Relaxed structures from a DFT study of interstitial H in BN (F-43m)

They can include metastable forms and reference structures, such as a clean host or a free molecule. Learned potentials proposed many of the starting structures, and made any amorphous part.

A periodic cell (B128HN128, charge +1), relaxed in r2SCAN:
257
Lattice="-7.2192 7.2192 7.2192 7.2192 -7.2192 7.2192 7.2192 7.2192 -7.2192" pbc="T T T"
B 7.217 7.218 -7.204
N 8.12 6.316 -6.313
N 6.315 8.121 -6.313
B 7.218 5.413 -5.409
B 5.412 7.219 -5.409
N 4.513 4.514 -4.509
N 8.121 4.511 -4.511
N 6.316 6.317 -4.51
N 4.511 8.122 -4.511
B 3.616 3.616 -3.608
B 7.219 3.609 -3.608
B 5.415 5.416 -3.607
B 3.609 7.22 -3.608
N 4.511 2.708 -2.706
N 8.122 2.707 -2.707
N 2.707 4.512 -2.706
N 6.317 4.513 -2.706
N 4.512 6.318 -2.706
N 2.707 8.122 -2.707
B 3.612 1.809 -1.801
B 7.219 1.806 -1.805
B 1.808 3.612 -1.801
B 5.416 3.612 -1.803
B 9.025 3.608 -1.808
B 3.611 5.417 -1.803
B 7.221 5.415 -1.807
B 1.805 7.219 -1.805
B 5.414 7.221 -1.807
B 3.608 9.026 -1.808
N 0.901 0.901 -0.895
N 4.51 0.905 -0.903
N 8.121 0.903 -0.903
N 11.721 0.9 -0.891
N 2.707 2.708 -0.9
N 6.317 2.71 -0.9
N 9.928 2.706 -0.905
N 0.904 4.51 -0.903
N 4.515 4.515 -0.898
N 8.124 4.512 -0.903
N 2.709 6.318 -0.9
N 6.319 6.32 -0.901
N 0.903 8.121 -0.903
N 4.512 8.124 -0.903
N 2.705 9.929 -0.905
N 0.899 11.721 -0.891
B 3.61 0.003 0.002
B 7.217 0.001 -0.001
B 10.817 -0.003 0.012
B 1.808 1.809 0.009
B 5.415 1.807 0.001
B 9.023 1.803 -0.001
B 0.003 3.61 0.002
B 3.612 3.613 0.003
B 7.223 3.609 -0.001
B 1.806 5.416 0.001
B 5.418 5.419 0.001
B 0.001 7.218 -0.001
B 3.609 7.223 -0.001
B 1.803 9.024 -0.001
B -0.004 10.818 0.012
N 4.51 -0.9 0.901
N 8.119 -0.901 0.902
N 11.727 -0.904 0.909
N 2.707 0.904 0.904
N 6.316 0.904 0.902
N 9.923 0.902 0.905
N 0.903 2.708 0.904
N 4.514 2.71 0.904
N 8.122 2.708 0.902
N -0.901 4.51 0.901
N 2.709 4.514 0.904
N 6.321 4.519 0.909
N 0.903 6.317 0.902
N 4.518 6.322 0.909
N -0.902 8.12 0.902
N 2.707 8.123 0.902
N 0.901 9.924 0.905
N -0.904 11.727 0.909
B 3.609 -1.803 1.804
B 7.217 -1.801 1.802
B 10.827 -1.803 1.81
B 1.805 0.001 1.808
B 5.414 0.001 1.804
B 9.021 0 1.807
B 0 1.806 1.808
B 3.611 1.805 1.807
B 7.22 1.803 1.804
B 10.829 1.803 1.806
B -1.804 3.609 1.804
B 1.804 3.611 1.807
B 5.416 3.606 1.806
B 9.029 3.604 1.8
B 0 5.415 1.804
B 3.605 5.416 1.806
B 7.234 5.4 1.806
B -1.802 7.217 1.802
B 1.802 7.221 1.804
B 5.4 7.235 1.806
B -0.001 9.022 1.807
B 3.603 9.029 1.8
B -1.804 10.828 1.81
B 1.803 10.829 1.806
N 8.122 -2.706 2.705
N 2.707 -0.903 2.707
N 6.317 -0.902 2.706
N 9.925 -0.902 2.709
N 0.902 0.902 2.708
N 4.513 0.902 2.707
N 8.121 0.902 2.707
N -0.904 2.708 2.707
N 2.705 2.706 2.708
N 6.317 2.707 2.708
N 9.926 2.708 2.706
N 0.902 4.513 2.707
N 4.505 4.506 2.711
N 8.121 4.511 2.709
N -0.903 6.317 2.706
N 2.706 6.318 2.708
N 6.302 6.302 2.741
N 0.902 8.122 2.707
N 4.51 8.122 2.709
N -0.903 9.926 2.709
N 2.707 9.926 2.706
B 7.221 -3.606 3.607
B 1.806 -1.806 3.609
B 5.416 -1.805 3.607
B 9.024 -1.803 3.611
B -0.001 0 3.61
B 3.611 -0.002 3.608
B 7.22 -0.001 3.608
B -1.806 1.806 3.609
B 1.803 1.803 3.609
B 5.415 1.801 3.609
B 9.024 1.803 3.608
B -0.002 3.611 3.608
B 3.6 3.601 3.613
B 7.218 3.598 3.612
B -1.805 5.416 3.607
B 1.8 5.415 3.609
B 5.37 5.371 3.638
B 9.023 5.407 3.597
B -3.606 7.221 3.607
B -0.001 7.221 3.608
B 3.597 7.218 3.612
B -1.803 9.025 3.611
B 1.802 9.025 3.608
B 5.406 9.024 3.597
B 6.995 6.996 3.886
N 2.71 -2.71 4.509
N 6.319 -2.71 4.509
N 0.903 -0.903 4.511
N 4.515 -0.905 4.508
N 8.123 -0.903 4.512
N -0.904 0.904 4.511
N 2.708 0.901 4.51
N 6.32 0.901 4.509
N -2.711 2.71 4.509
N 0.9 2.708 4.51
N 4.51 2.703 4.512
N 8.121 2.707 4.512
N -0.905 4.515 4.508
N 2.702 4.51 4.512
N 6.306 4.497 4.526
N -2.711 6.32 4.509
N 0.901 6.32 4.509
N 4.496 6.307 4.526
N 8.103 6.3 4.539
N -0.904 8.123 4.512
N 2.706 8.121 4.512
N 6.299 8.104 4.539
B 7.228 -5.414 5.433
B 5.418 -3.611 5.412
B 3.613 -1.808 5.409
B 7.222 -1.805 5.413
B 1.807 -0.002 5.409
B 5.42 -0.002 5.408
B -0.003 1.808 5.409
B 3.611 1.801 5.408
B 7.219 1.8 5.415
B -1.809 3.614 5.409
B 1.8 3.612 5.408
B 5.404 3.593 5.426
B 9.023 3.606 5.414
B -3.611 5.419 5.412
B -0.003 5.421 5.408
B 3.593 5.405 5.426
B -5.414 7.229 5.433
B -1.806 7.222 5.413
B 1.8 7.22 5.415
B 3.605 9.023 5.414
B 7.199 5.369 5.464
B 5.368 7.2 5.464
N 6.319 -4.517 6.316
N 4.515 -2.711 6.313
N 2.712 -0.905 6.31
N 6.32 -0.905 6.314
N 0.904 0.905 6.312
N 4.522 0.9 6.306
N -0.906 2.712 6.31
N 2.71 2.711 6.307
N 6.316 2.702 6.32
N -2.712 4.516 6.313
N 0.9 4.523 6.306
N 4.506 4.507 6.323
N -4.518 6.319 6.316
N -0.905 6.32 6.314
N 2.701 6.317 6.32
N 6.304 6.305 6.336
B 5.414 -5.414 7.226
B 3.613 -3.612 7.216
B 1.812 -1.81 7.21
B 5.419 -1.808 7.215
B 0.003 0.004 7.209
B 3.631 -0.001 7.197
B -1.81 1.812 7.21
B 1.814 1.815 7.193
B 5.418 1.8 7.218
B -3.613 3.613 7.216
B -0.002 3.631 7.197
B 3.608 3.609 7.22
B -5.415 5.415 7.226
B -1.808 5.42 7.215
B 1.8 5.418 7.218
B 5.403 5.404 7.238
N 4.512 -4.513 8.121
N 2.709 -2.708 8.119
N 0.91 -0.894 8.121
N 4.516 -0.904 8.116
N -0.895 0.91 8.121
N 2.743 0.909 8.083
N -2.709 2.709 8.119
N 0.909 2.744 8.083
N 4.516 2.709 8.12
N -4.514 4.513 8.121
N -0.905 4.517 8.116
N 2.708 4.517 8.12
B 3.616 -1.808 9.017
B 1.877 0.011 8.952
B 3.626 1.81 9.016
B 0.01 1.878 8.952
B -1.809 3.617 9.017
B 1.809 3.626 9.016
N 1.016 1.017 9.773
N 4.511 -2.706 9.924
N 2.705 -0.893 9.918
H 0.318 0.318 9.937
N 4.512 0.904 9.925
N -0.893 2.705 9.918
N 2.715 2.716 9.922
N -2.706 4.511 9.924
B 3.609 -3.609 10.825
B 1.828 1.829 10.836
B -3.609 3.61 10.825
N 2.7 -2.7 11.727
N 2.697 0.9 11.727
N -2.701 2.701 11.727
N 0.9 2.698 11.727

A periodic cell (B128HN128, net moment 1 μB), relaxed in r2SCAN:
257
Lattice="-7.2192 7.2192 7.2192 7.2192 -7.2192 7.2192 7.2192 7.2192 -7.2192" pbc="T T T"
B 7.219 5.414 -5.413
B 5.413 7.218 -5.414
N 4.513 4.51 -4.509
N 8.12 4.511 -4.51
N 6.315 6.315 -4.51
B 3.609 3.609 -3.607
B 7.219 3.607 -3.607
B 5.413 5.413 -3.607
B 9.021 5.413 -3.608
B 7.216 7.217 -3.608
B 5.411 9.021 -3.612
N 4.513 2.706 -2.704
N 8.121 2.704 -2.706
N 6.315 4.509 -2.703
N 9.924 4.511 -2.706
N 4.509 6.317 -2.708
N 8.118 6.315 -2.704
N 6.314 8.12 -2.708
N 4.508 9.924 -2.709
B 3.611 1.806 -1.8
B 5.412 3.608 -1.8
B 9.021 3.607 -1.803
B 3.607 5.416 -1.806
B 7.216 5.412 -1.802
B 5.412 7.218 -1.805
B 3.607 9.024 -1.806
B 1.805 10.83 -1.802
N 0.901 0.904 -0.902
N 4.517 0.906 -0.887
N 11.733 0.903 -0.904
N 2.702 2.711 -0.902
N 6.312 2.701 -0.887
N 9.924 2.704 -0.902
N 4.507 4.516 -0.902
N 8.118 4.51 -0.899
N 2.704 6.32 -0.904
N 6.314 6.317 -0.902
N 4.51 8.122 -0.904
N 2.707 9.928 -0.902
N 0.903 11.734 -0.899
B -0.001 0.001 0.002
B 3.611 0.005 0.005
B 1.801 1.807 0
B 9.022 1.794 -0.003
B 5.357 1.861 0.035
B 3.587 3.631 0.004
B 7.213 3.607 0.005
B 10.826 3.607 0
B 1.797 5.421 -0.001
B 5.411 5.417 0
B 9.021 5.412 0.002
B 3.608 7.221 -0.002
B 7.217 7.219 0.002
B 1.804 9.025 0
B 0.001 10.83 0.002
H 6.743 0.475 0.476
N 0.901 -0.902 0.904
N 4.517 -0.888 0.906
N 11.733 -0.904 0.904
N 2.702 0.907 0.907
N 9.925 0.898 0.898
N 13.534 0.901 0.902
N 0.899 2.708 0.901
N 8.106 2.701 0.906
N 11.728 2.705 0.901
N 4.465 2.753 0.915
N 2.692 4.526 0.902
N 6.311 4.516 0.907
N 9.922 4.509 0.903
N 0.898 6.32 0.901
N 4.51 6.319 0.901
N 8.12 6.317 0.904
N -0.902 8.12 0.903
N 2.707 8.124 0.901
N 0.903 9.928 0.903
N -0.902 11.73 0.905
N 6.129 1.089 1.09
B 3.611 -1.801 1.806
B 1.801 0 1.807
B 9.022 -0.003 1.794
B -0.003 1.802 1.802
B 3.583 1.82 1.82
B 10.826 1.803 1.803
B 1.796 3.614 1.803
B 5.398 3.635 1.82
B 9.019 3.608 1.806
B -0.003 5.414 1.802
B 3.604 5.422 1.803
B 7.218 5.417 1.807
B -1.806 7.218 1.805
B 1.804 7.221 1.802
B 5.416 7.221 1.802
B 0 9.024 1.805
B 3.611 9.026 1.802
B -1.803 10.826 1.807
B 1.806 10.831 1.805
B 5.357 0.035 1.861
B 7.183 1.861 1.861
N 4.513 -2.704 2.706
N 8.121 -2.706 2.705
N 2.702 -0.902 2.712
N 6.312 -0.888 2.701
N 9.924 -0.903 2.705
N 0.899 0.9 2.708
N 8.106 0.906 2.701
N 11.728 0.901 2.706
N -0.905 2.7 2.7
N 2.693 2.714 2.715
N 9.922 2.706 2.706
N 0.899 4.509 2.701
N 4.504 4.525 2.715
N 8.12 4.516 2.712
N -0.904 6.315 2.705
N 2.709 6.319 2.701
N 6.318 6.319 2.708
N -2.706 8.12 2.71
N 0.903 8.122 2.705
N 4.518 8.123 2.7
N -0.902 9.924 2.71
N 2.708 9.929 2.705
N 4.465 0.914 2.753
N 6.304 2.753 2.753
B 3.609 -3.608 3.609
B 7.219 -3.608 3.608
B 5.412 -1.801 3.608
B 9.021 -1.803 3.608
B 3.587 0.004 3.631
B 7.213 0.005 3.608
B 10.826 -0.001 3.608
B 1.796 1.803 3.614
B 5.398 1.82 3.635
B 9.019 1.806 3.608
B -0.003 3.597 3.598
B 3.604 3.615 3.615
B 7.214 3.631 3.631
B 10.826 3.609 3.609
B -1.806 5.409 3.605
B 1.808 5.41 3.598
B 5.415 5.422 3.614
B -3.609 7.218 3.612
B 0.004 7.214 3.603
B 3.621 7.221 3.598
B -1.804 9.022 3.612
B 1.809 9.024 3.605
N 4.513 -4.51 4.51
N 8.12 -4.511 4.511
N 6.315 -2.704 4.509
N 9.924 -2.706 4.511
N 4.507 -0.902 4.516
N 8.118 -0.9 4.51
N 2.692 0.901 4.526
N 6.311 0.907 4.516
N 9.922 0.903 4.509
N 0.899 2.701 4.509
N 4.504 2.714 4.526
N 8.12 2.711 4.516
N -4.512 4.513 4.513
N -0.902 4.489 4.489
N 2.708 4.51 4.51
N 6.317 4.526 4.526
N -2.706 6.316 4.514
N 0.913 6.305 4.488
N 4.518 6.319 4.509
N -4.51 8.122 4.516
N -0.899 8.117 4.513
N 2.729 8.121 4.489
B 7.219 -5.413 5.414
B 5.413 -3.608 5.413
B 9.021 -3.608 5.413
B 3.607 -1.806 5.417
B 7.216 -1.803 5.413
B 1.797 -0.001 5.421
B 5.411 0 5.417
B 9.021 0.002 5.413
B -0.003 1.802 5.414
B 3.604 1.803 5.423
B 7.218 1.807 5.417
B -1.806 3.604 5.41
B 1.808 3.597 5.41
B 5.415 3.614 5.423
B -3.608 5.416 5.416
B 0.007 5.376 5.376
B 3.621 5.41 5.41
B 7.219 5.421 5.421
B -5.413 7.221 5.417
B -1.795 7.216 5.415
B 1.842 7.211 5.376
B 5.416 7.221 5.414
B 0.002 9.013 5.415
B 3.614 9.024 5.41
N 6.315 -4.511 6.316
N 4.509 -2.708 6.317
N 8.118 -2.705 6.315
N 2.704 -0.905 6.32
N 6.314 -0.902 6.317
N 0.898 0.901 6.321
N 4.51 0.9 6.32
N 8.12 0.904 6.317
N -0.904 2.704 6.315
N 2.709 2.701 6.32
N 6.318 2.708 6.32
N -2.706 4.513 6.317
N 0.913 4.488 6.306
N 4.518 4.509 6.32
N -4.511 6.319 6.32
N -0.887 6.262 6.262
N 2.73 6.305 6.306
N 6.317 6.32 6.321
N 0.956 8.105 6.262
B 0.265 6.953 6.954
B 5.413 -5.414 7.218
B 7.216 -3.609 7.217
B 5.412 -1.805 7.219
B 3.608 -0.002 7.221
B 7.217 0.001 7.219
B -1.806 1.805 7.218
B 1.804 1.802 7.222
B 5.416 1.802 7.222
B -3.609 3.612 7.219
B 0.004 3.602 7.215
B 3.621 3.597 7.222
B -5.413 5.417 7.221
B -1.795 5.415 7.217
B 1.842 5.376 7.212
B 5.416 5.414 7.222
B 3.616 7.214 7.215
N 6.314 -2.708 8.12
N 4.51 -0.904 8.122
N -0.902 0.903 8.121
N 2.707 0.9 8.124
N -2.706 2.709 8.12
N 0.903 2.704 8.123
N 4.518 2.7 8.124
N -4.51 4.515 8.122
N -0.899 4.513 8.118
N 2.729 4.489 8.121
N 0.956 6.262 8.106
B 5.411 -3.612 9.021
B 3.607 -1.807 9.024
B 1.804 -0.001 9.026
B 0 1.805 9.024
B 3.611 1.802 9.026
B -1.804 3.612 9.022
B 1.809 3.604 9.024
B 0.002 5.415 9.014
B 3.614 5.409 9.024
N 4.508 -2.709 9.924
N 2.707 -0.902 9.928
N 0.903 0.903 9.928
N -0.902 2.709 9.925
N 2.708 2.705 9.929
B 1.805 -1.803 10.831
B 0.001 0.002 10.83
B -1.803 1.807 10.827
B 1.806 1.805 10.831
N 0.903 -0.9 11.734
N -0.902 0.904 11.731

A periodic cell (B128HN128, charge -1), relaxed in r2SCAN:
257
Lattice="-7.2192 7.2192 7.2192 7.2192 -7.2192 7.2192 7.2192 7.2192 -7.2192" pbc="T T T"
B 5.41 7.215 -5.398
N 4.514 4.509 -4.505
N 8.133 4.507 -4.499
N 6.318 6.314 -4.505
N 4.508 8.132 -4.5
B 3.616 3.611 -3.613
B 5.415 5.413 -3.613
B 9.024 5.408 -3.608
B 3.605 7.223 -3.606
B 7.216 7.212 -3.613
B 5.409 9.026 -3.607
N 4.513 2.707 -2.705
N 8.123 2.704 -2.702
N 2.707 4.514 -2.706
N 6.317 4.51 -2.705
N 4.51 6.318 -2.705
N 8.121 6.315 -2.705
N 2.703 8.125 -2.702
N 6.314 8.12 -2.706
B 3.612 1.807 -1.807
B 7.218 1.805 -1.802
B 10.831 1.815 -1.802
B 1.807 3.612 -1.807
B 5.415 3.61 -1.806
B 9.023 3.609 -1.802
B 3.609 5.416 -1.806
B 7.217 5.413 -1.806
B 1.802 7.221 -1.802
B 5.412 7.219 -1.806
B 3.606 9.026 -1.802
B 1.8 10.831 -1.797
N 0.913 0.913 -0.905
N 4.512 0.902 -0.902
N 8.114 0.907 -0.9
N 11.731 0.953 -0.901
N 2.71 2.71 -0.904
N 6.314 2.708 -0.901
N 9.921 2.714 -0.9
N 0.903 4.514 -0.903
N 4.511 4.513 -0.902
N 8.119 4.513 -0.901
N 2.706 6.317 -0.901
N 6.315 6.316 -0.902
N 0.902 8.12 -0.9
N 4.511 8.122 -0.901
N 2.708 9.926 -0.9
N 0.908 11.728 -0.899
B 7.217 0.001 0.002
B 10.828 0 0.005
B 1.806 1.807 -0.004
B 5.413 1.805 0
B 9.018 1.809 0.005
B 3.609 3.61 -0.002
B 7.216 3.612 0.001
B 1.803 5.415 0
B 5.413 5.415 0
B -0.002 7.22 0.002
B 3.609 7.219 0.002
B 7.217 7.219 -0.002
B 1.805 9.023 0.006
B -0.015 10.842 0.026
B 3.607 10.829 0.002
B 1.8 12.632 0.002
N 0.908 -0.906 0.905
N 4.511 -0.903 0.902
N 8.114 -0.901 0.908
N 2.707 0.901 0.901
N 6.313 0.903 0.904
N 9.909 0.918 0.91
N 13.534 0.901 0.902
N 0.901 2.707 0.9
N 4.51 2.706 0.901
N 8.115 2.713 0.905
N 2.705 4.511 0.9
N 6.315 4.513 0.902
N 0.9 6.316 0.901
N 4.512 6.316 0.902
N -0.902 8.119 0.904
N 2.71 8.118 0.903
N 0.914 9.914 0.907
N -0.864 11.692 0.942
N 11.7 -0.872 0.981
B 7.218 -1.803 1.806
B 10.832 -1.801 1.821
B 1.8 -0.007 1.803
B 5.411 -0.001 1.804
B 9.02 0.005 1.809
B -0.005 1.799 1.801
B 3.606 1.802 1.802
B 7.215 1.808 1.808
B 10.823 1.808 1.809
B 1.801 3.607 1.802
B 5.411 3.608 1.805
B 9.02 3.612 1.808
B -0.003 5.413 1.803
B 3.607 5.412 1.804
B 7.219 5.417 1.805
B -1.805 7.22 1.804
B 1.804 7.217 1.805
B 5.415 7.22 1.804
B 0.004 9.024 1.81
B 3.611 9.024 1.805
B -1.78 10.842 1.792
B 1.804 10.824 1.81
B -0.015 12.608 1.792
N 4.512 -2.706 2.706
N 8.121 -2.705 2.707
N 2.708 -0.905 2.708
N 6.314 -0.902 2.709
N 9.915 -0.899 2.719
N 0.9 0.899 2.706
N 4.509 0.899 2.704
N 8.115 0.906 2.712
N -0.906 2.707 2.707
N 2.703 2.703 2.702
N 6.313 2.708 2.708
N 9.922 2.712 2.712
N -2.709 4.514 2.709
N 0.896 4.51 2.702
N 4.509 4.506 2.701
N 8.12 4.514 2.708
N -0.905 6.316 2.706
N 2.702 6.314 2.701
N 6.321 6.318 2.701
N -2.706 8.12 2.708
N 0.904 8.117 2.71
N 4.513 8.126 2.701
N -0.899 9.914 2.72
N 2.711 9.923 2.71
B 3.611 -3.61 3.61
B 7.221 -3.607 3.607
B 5.413 -1.804 3.61
B 9.021 -1.801 3.612
B 3.606 -0.003 3.608
B 7.215 0.003 3.613
B 1.8 1.8 3.606
B 5.409 1.802 3.608
B 9.019 1.809 3.614
B -3.613 3.612 3.613
B -0.004 3.607 3.607
B 3.604 3.606 3.607
B 7.214 3.614 3.615
B -1.807 5.415 3.61
B 1.799 5.41 3.605
B 5.413 5.415 3.6
B -3.608 7.221 3.608
B -0.001 7.217 3.61
B 3.611 7.216 3.599
B -1.8 9.023 3.611
B 1.808 9.02 3.614
B 0.004 10.824 3.61
N 4.513 -4.505 4.508
N 8.125 -4.507 4.509
N 2.71 -2.707 4.516
N 6.317 -2.705 4.511
N 4.511 -0.903 4.512
N 8.117 -0.901 4.516
N 2.703 0.898 4.509
N 6.314 0.902 4.513
N -2.71 2.71 4.516
N 0.896 2.703 4.509
N 4.508 2.695 4.502
N 8.119 2.709 4.516
N -4.513 4.514 4.513
N -0.906 4.511 4.511
N 2.69 4.505 4.496
N 6.315 4.513 4.514
N -2.708 6.317 4.512
N 0.895 6.314 4.508
N 4.512 6.316 4.462
N -4.509 8.125 4.509
N -0.903 8.118 4.516
N 2.708 8.119 4.514
B 7.222 -5.411 5.41
B 5.416 -3.609 5.413
B 3.609 -1.806 5.415
B 7.217 -1.803 5.415
B 1.802 -0.003 5.413
B 5.412 0.001 5.415
B -0.004 1.802 5.412
B 3.605 1.801 5.411
B 7.216 1.808 5.422
B -1.808 3.61 5.415
B 1.8 3.606 5.41
B 5.41 3.593 5.419
B -3.612 5.416 5.415
B -0.002 5.412 5.413
B 3.609 5.41 5.415
B 7.234 5.418 5.419
B -5.412 7.223 5.411
B -1.805 7.219 5.415
B 1.793 7.216 5.418
B 5.418 7.219 5.415
N 6.321 -4.505 6.316
N 4.512 -2.706 6.318
N 2.706 -0.903 6.317
N 6.315 -0.902 6.317
N 0.898 0.899 6.316
N 4.51 0.9 6.316
N -0.906 2.706 6.316
N 2.696 2.695 6.314
N 6.318 2.701 6.32
N 4.481 4.434 6.287
N -2.708 4.513 6.317
N 0.894 4.506 6.316
N -4.511 6.318 6.316
N -0.904 6.316 6.318
N 2.656 6.316 6.318
H 4.527 6.301 6.333
N 6.394 6.347 6.287
B 5.206 5.622 7.012
B 5.413 -5.405 7.219
B 3.607 -3.609 7.222
B 7.219 -3.609 7.217
B 1.803 -1.804 7.219
B 5.413 -1.805 7.219
B 3.609 0.001 7.218
B -1.806 1.805 7.219
B 1.802 1.802 7.215
B 5.415 1.808 7.221
B -0.002 3.608 7.217
B 3.613 3.593 7.216
B -1.806 5.415 7.219
B 1.794 5.415 7.219
B -7.204 7.215 7.216
B -3.612 7.219 7.218
N 4.509 -4.505 8.128
N 2.705 -2.705 8.123
N 6.315 -2.707 8.121
N 0.903 -0.902 8.12
N 4.511 -0.902 8.121
N -0.902 0.903 8.12
N 2.707 0.902 8.12
N -2.707 2.708 8.12
N 0.902 2.708 8.12
N 4.514 2.701 8.125
N -4.511 4.51 8.124
N -0.904 4.513 8.121
N 2.707 4.513 8.121
B 5.411 -3.609 9.026
B 3.609 -1.803 9.024
B 1.807 0.003 9.021
B 0.002 1.808 9.021
B 3.616 1.808 9.022
B -1.805 3.612 9.022
B 1.809 3.614 9.02
B -3.612 5.413 9.024
N 2.71 -0.901 9.924
N 0.906 0.906 9.921
N -0.901 2.713 9.921
N 2.709 2.709 9.925
B 1.806 -1.801 10.827
B 0.003 0.005 10.826
B -1.801 1.809 10.824
B 1.808 1.809 10.825
N 0.913 -0.899 11.721
N -0.897 0.918 11.716
